Relaxed crystal structures

CuZnFe4O8 (Cm), relaxed in r2SCAN+U:
{"group": "Im", "cell": {"a": 5.854, "b": 5.914, "c": 8.61, "beta": 90.15}, "sites": [["Zn", "2a", 0, 0, 0], ["Fe", "2a", 0.5004, 0, 0.236], ["Cu", "2a", 0.2489, 0, 0.6217], ["Fe", "2a", 0.7452, 0, 0.6185], ["Fe", "4b", 0.0009, 0.2528, 0.3672], ["O", "2a", 0.7575, 0, 0.3768], ["O", "2a", 0.231, 0, 0.3517], ["O", "4b", 0.0038, 0.7659, 0.6086], ["O", "2a", 0.7389, 0, 0.8553], ["O", "2a", 0.2787, 0, 0.881], ["O", "4b", 0.4955, 0.2284, 0.6316]]}

CuCdFe4O8 (Cm), relaxed in r2SCAN+U:
{"group": "Im", "cell": {"a": 5.941, "b": 6.007, "c": 8.833, "beta": 89.47}, "sites": [["Cd", "2a", 0, 0, 0], ["Fe", "2a", 0.5074, 0, 0.2329], ["Cu", "2a", 0.2479, 0, 0.6253], ["Fe", "2a", 0.7479, 0, 0.615], ["Fe", "4b", 0.0088, 0.2523, 0.3652], ["O", "2a", 0.7616, 0, 0.3745], ["O", "2a", 0.2363, 0, 0.3444], ["O", "4b", 0.0087, 0.7647, 0.6053], ["O", "2a", 0.7357, 0, 0.8422], ["O", "2a", 0.3008, 0, 0.875], ["O", "4b", 0.4965, 0.2139, 0.6385]]}

Na4CuFe3O8 (R-3m), relaxed in r2SCAN+U:
{"group": "R-3m", "cell": {"a": 6.027, "c": 15.997}, "sites": [["Cu", "3a", 0, 0, 0], ["Fe", "9e", 0.5, 0, 0], ["Na", "3b", 0, 0, 0.5], ["Na", "9d", 0.5, 0, 0.5], ["O", "6c", 0, 0, 0.2652], ["O", "18h", 0.5006, 0.4994, 0.2657]]}

Na3Cu2Fe2O8 (Pm), relaxed in r2SCAN+U:
{"group": "Pm", "cell": {"a": 5.106, "b": 2.992, "c": 10.903, "beta": 99.71}, "sites": [["Cu", "1a", 0, 0, 0], ["Cu", "1b", 0.4965, 0.5, -0.0043], ["O", "1a", 0.3666, 0, 0.0956], ["O", "1b", 0.8667, 0.5, 0.0968], ["Na", "1a", 0.7535, 0, 0.2412], ["Na", "1b", 0.2535, 0.5, 0.2406], ["O", "1a", 0.1444, 0, 0.3928], ["O", "1b", 0.6408, 0.5, 0.3887], ["Fe", "1a", 0.5027, 0, 0.4909], ["Fe", "1b", 1.009, 0.5, 0.5009], ["O", "1a", 0.8518, 0, 0.5888], ["O", "1b", 0.3761, 0.5, 0.5843], ["Na", "1b", 0.7399, 0.5, 0.7517], ["O", "1a", 0.6389, 0, 0.905], ["O", "1b", 0.1259, 0.5, 0.9085]]}

Na2CuFeO4 (P21/m), relaxed in r2SCAN:
{"group": "P2_1/m", "cell": {"a": 10.374, "b": 2.997, "c": 5.572, "beta": 108.19}, "sites": [["Cu", "2e", 0.1234, 0.25, 0], ["Fe", "2e", 0.3723, 0.75, -0.0008], ["Na", "2e", 0.8767, 0.25, 0.5028], ["Na", "2e", 0.3737, 0.25, 0.4986], ["O", "2e", 0.9915, 0.25, 0.1978], ["O", "2e", 0.2396, 0.75, 0.201], ["O", "2e", 0.4922, 0.25, 0.2026], ["O", "2e", 0.7444, 0.75, 0.2059]]}

Na2CuFeO4 (P42/m), relaxed in r2SCAN+U:
{"group": "P4_2/m", "cell": {"a": 4.673, "c": 9.625}, "sites": [["Cu", "2c", 0, 0.5, 0], ["Na", "2d", 0, 0.5, 0.5], ["Fe", "2e", 0, 0, 0.25], ["Na", "2f", 0.5, 0.5, 0.25], ["O", "8k", 0.1663, 0.271, 0.1327]]}
